Relaxed crystal structures

AgZn2GaS4 (I-42m), relaxed in r2SCANh:
{"group": "I-42m", "cell": {"a": 5.554, "c": 10.632}, "sites": [["Ag", "2a", 0, 0, 0], ["Zn", "4d", 0, 0.5, 0.25], ["Ga", "2b", 0, 0, 0.5], ["S", "8i", 0.2307, 0.2307, 0.3703]]}

Ag8Zn15Ga8SnS32 (I-4), relaxed in r2SCANh:
{"group": "I-4", "cell": {"a": 11.22, "c": 21.223}, "sites": [["Ag", "8g", 0.003, 0.2512, 0.1256], ["Ag", "8g", 0.005, 0.2483, 0.6233], ["Zn", "2a", 0, 0, 0], ["Zn", "2b", 0, 0, 0.5], ["Zn", "2c", 0, 0.5, 0.25], ["Zn", "4e", 0, 0, 0.2505], ["Zn", "4f", 0, 0.5, 0.5011], ["Zn", "8g", 0.2415, 0.7428, 0.2505], ["Zn", "8g", 0.2487, 0.7493, 0.9997], ["Ga", "8g", 0.0004, 0.2506, 0.3763], ["Ga", "8g", 0.004, 0.2417, 0.8772], ["Sn", "2d", 0, 0.5, 0.75], ["S", "8g", 0.1113, 0.3689, 0.3114], ["S", "8g", 0.112, 0.6373, 0.9388], ["S", "8g", 0.1138, 0.8637, 0.3109], ["S", "8g", 0.1141, 0.865, 0.8096], ["S", "8g", 0.1146, 0.1355, 0.4409], ["S", "8g", 0.1149, 0.6352, 0.4411], ["S", "8g", 0.1186, 0.1288, 0.9417], ["S", "8g", 0.1359, 0.3458, 0.8187]]}

Ag8BiZn16Ga7S32 (I-42m), relaxed in r2SCANh:
{"group": "I-42m", "cell": {"a": 11.157, "c": 21.476}, "sites": [["Ag", "4d", 0, 0.5, 0.25], ["Ag", "4e", 0, 0, 0.2495], ["Ag", "8i", 0.2475, 0.2475, 0.4969], ["Bi", "2a", 0, 0, 0], ["Zn", "16j", 0.0005, 0.2481, 0.3751], ["Zn", "16j", 0.0021, 0.2574, 0.1293], ["Ga", "2b", 0, 0, 0.5], ["Ga", "4c", 0, 0.5, 0], ["Ga", "8i", 0.2486, 0.2486, 0.751], ["S", "8i", 0.1146, 0.1146, 0.5646], ["S", "8i", 0.133, 0.133, 0.0753], ["S", "8i", 0.1349, 0.1349, 0.3143], ["S", "8i", 0.1345, 0.1345, 0.8159], ["S", "16j", 0.1142, 0.3854, 0.9344], ["S", "16j", 0.1295, 0.3613, 0.6877]]}

TlAg7Zn16Ga8S32 (I-42m), relaxed in r2SCANh:
{"group": "I-42m", "cell": {"a": 11.236, "c": 21.104}, "sites": [["Tl", "2a", 0, 0, 0], ["Ag", "2b", 0, 0, 0.5], ["Ag", "4c", 0, 0.5, 0], ["Ag", "8i", 0.2484, 0.2484, 0.2505], ["Zn", "16j", 0.0008, 0.2486, 0.6258], ["Zn", "16j", 0.0012, 0.2549, 0.1262], ["Ga", "4d", 0, 0.5, 0.25], ["Ga", "4e", 0, 0, 0.2487], ["Ga", "8i", 0.2443, 0.2443, 0.4989], ["S", "8i", 0.115, 0.115, 0.1837], ["S", "8i", 0.1155, 0.1155, 0.687], ["S", "8i", 0.1299, 0.1299, 0.4341], ["S", "8i", 0.1516, 0.1516, 0.926], ["S", "16j", 0.1127, 0.384, 0.3142], ["S", "16j", 0.1341, 0.3633, 0.5644]]}

Ag7CuZn16Ga8S32 (I-42m), relaxed in r2SCANh:
{"group": "I-42m", "cell": {"a": 11.073, "c": 21.229}, "sites": [["Ag", "2a", 0, 0, 0], ["Ag", "4c", 0, 0.5, 0], ["Ag", "8i", 0.2491, 0.2491, 0.2498], ["Cu", "2b", 0, 0, 0.5], ["Zn", "16j", 0.0007, 0.2468, 0.3759], ["Zn", "16j", 0.0006, 0.2508, 0.8755], ["Ga", "4d", 0, 0.5, 0.25], ["Ga", "4e", 0, 0, 0.2492], ["Ga", "8i", 0.2463, 0.2463, 0.5004], ["S", "8i", 0.1151, 0.1151, 0.184], ["S", "8i", 0.1153, 0.1153, 0.6859], ["S", "8i", 0.1252, 0.1252, 0.4399], ["S", "8i", 0.1376, 0.1376, 0.9358], ["S", "16j", 0.1146, 0.3833, 0.3153], ["S", "16j", 0.1337, 0.3646, 0.5651]]}

Ag8Zn16InGa7S32 (I-42m), relaxed in r2SCANh:
{"group": "I-42m", "cell": {"a": 11.15, "c": 21.299}, "sites": [["Ag", "4d", 0, 0.5, 0.25], ["Ag", "4e", 0, 0, 0.2497], ["Ag", "8i", 0.2479, 0.2479, 0.4985], ["Zn", "16j", 0.0004, 0.2492, 0.375], ["Zn", "16j", 0.0009, 0.2533, 0.127], ["In", "2a", 0, 0, 0], ["Ga", "2b", 0, 0, 0.5], ["Ga", "4c", 0, 0.5, 0], ["Ga", "8i", 0.2494, 0.2494, 0.7504], ["S", "8i", 0.1147, 0.1147, 0.5649], ["S", "8i", 0.1232, 0.1232, 0.0696], ["S", "8i", 0.1348, 0.1348, 0.3146], ["S", "8i", 0.1347, 0.1347, 0.8153], ["S", "16j", 0.1148, 0.385, 0.9348], ["S", "16j", 0.1325, 0.3635, 0.6863]]}

Ag8CdZn15Ga8S32 (I-4), relaxed in r2SCANh:
{"group": "I-4", "cell": {"a": 11.175, "c": 21.198}, "sites": [["Ag", "8g", 0.0015, 0.2497, 0.3754], ["Ag", "8g", 0.0032, 0.2527, 0.8732], ["Cd", "2a", 0, 0, 0], ["Zn", "2b", 0, 0, 0.5], ["Zn", "2c", 0, 0.5, 0.25], ["Zn", "2d", 0, 0.5, 0.75], ["Zn", "4e", 0, 0, 0.2495], ["Zn", "4f", 0, 0.5, 0.5002], ["Zn", "8g", 0.2464, 0.753, 0.5], ["Zn", "8g", 0.2492, 0.7502, 0.2498], ["Ga", "8g", 0.0001, 0.7506, 0.6255], ["Ga", "8g", 0.0019, 0.2535, 0.1259], ["S", "8g", 0.1136, 0.1331, 0.5607], ["S", "8g", 0.1145, 0.3643, 0.6905], ["S", "8g", 0.1145, 0.6356, 0.5603], ["S", "8g", 0.1137, 0.864, 0.1894], ["S", "8g", 0.1146, 0.6351, 0.0598], ["S", "8g", 0.1153, 0.8653, 0.6904], ["S", "8g", 0.1166, 0.3679, 0.1906], ["S", "8g", 0.125, 0.1427, 0.0643]]}

CaAg8Zn15Ga8S32 (I-4), relaxed in r2SCANh:
{"group": "I-4", "cell": {"a": 11.21, "c": 21.201}, "sites": [["Ag", "8g", 0.0025, 0.2485, 0.3755], ["Ag", "8g", 0.0034, 0.2511, 0.8737], ["Ca", "2a", 0, 0, 0], ["Zn", "2b", 0, 0, 0.5], ["Zn", "2c", 0, 0.5, 0.25], ["Zn", "2d", 0, 0.5, 0.75], ["Zn", "4e", 0, 0, 0.2489], ["Zn", "4f", 0, 0.5, 0.5005], ["Zn", "8g", 0.2429, 0.7562, 0.5002], ["Zn", "8g", 0.2488, 0.7507, 0.2496], ["Ga", "8g", 0.0001, 0.2496, 0.6262], ["Ga", "8g", 0.0039, 0.2576, 0.1267], ["S", "8g", 0.1116, 0.1318, 0.5612], ["S", "8g", 0.1124, 0.8629, 0.1887], ["S", "8g", 0.1145, 0.6345, 0.0597], ["S", "8g", 0.1142, 0.6361, 0.5608], ["S", "8g", 0.1148, 0.3646, 0.6908], ["S", "8g", 0.1148, 0.8649, 0.6911], ["S", "8g", 0.1183, 0.3705, 0.1915], ["S", "8g", 0.1314, 0.1512, 0.0667]]}

Ag8MgZn15Ga8S32 (I-4), relaxed in r2SCANh:
{"group": "I-4", "cell": {"a": 11.149, "c": 21.22}, "sites": [["Ag", "8g", 0.0008, 0.2492, 0.375], ["Ag", "8g", 0.0011, 0.2499, 0.8748], ["Mg", "2a", 0, 0, 0], ["Zn", "2b", 0, 0, 0.5], ["Zn", "2c", 0, 0.5, 0.25], ["Zn", "2d", 0, 0.5, 0.75], ["Zn", "4e", 0, 0, 0.2496], ["Zn", "4f", 0, 0.5, 0.5002], ["Zn", "8g", 0.2477, 0.7522, 0.5], ["Zn", "8g", 0.2497, 0.2497, 0.7501], ["Ga", "8g", 0.0001, 0.25, 0.6254], ["Ga", "8g", 0.0011, 0.2527, 0.1256], ["S", "8g", 0.114, 0.1339, 0.5605], ["S", "8g", 0.1143, 0.8643, 0.1895], ["S", "8g", 0.1153, 0.3652, 0.69], ["S", "8g", 0.1152, 0.6344, 0.0601], ["S", "8g", 0.1149, 0.6352, 0.5604], ["S", "8g", 0.1149, 0.865, 0.6903], ["S", "8g", 0.1162, 0.3669, 0.1903], ["S", "8g", 0.1194, 0.1402, 0.0618]]}

LuAg8Zn16Ga7S32 (I-42m), relaxed in r2SCANh:
{"group": "I-42m", "cell": {"a": 11.125, "c": 21.48}, "sites": [["Ag", "4d", 0, 0.5, 0.25], ["Ag", "4e", 0, 0, 0.2494], ["Ag", "8i", 0.2494, 0.2494, 0.0016], ["Lu", "2a", 0, 0, 0], ["Zn", "16j", 0.0003, 0.2485, 0.6248], ["Zn", "16j", 0.0017, 0.2557, 0.8716], ["Ga", "2b", 0, 0, 0.5], ["Ga", "4c", 0, 0.5, 0], ["Ga", "8i", 0.2492, 0.2492, 0.2493], ["S", "8i", 0.1153, 0.1153, 0.4358], ["S", "8i", 0.1253, 0.1253, 0.9274], ["S", "8i", 0.135, 0.135, 0.1846], ["S", "8i", 0.1347, 0.1347, 0.6854], ["S", "16j", 0.1145, 0.3851, 0.0654], ["S", "16j", 0.1309, 0.3623, 0.3129]]}
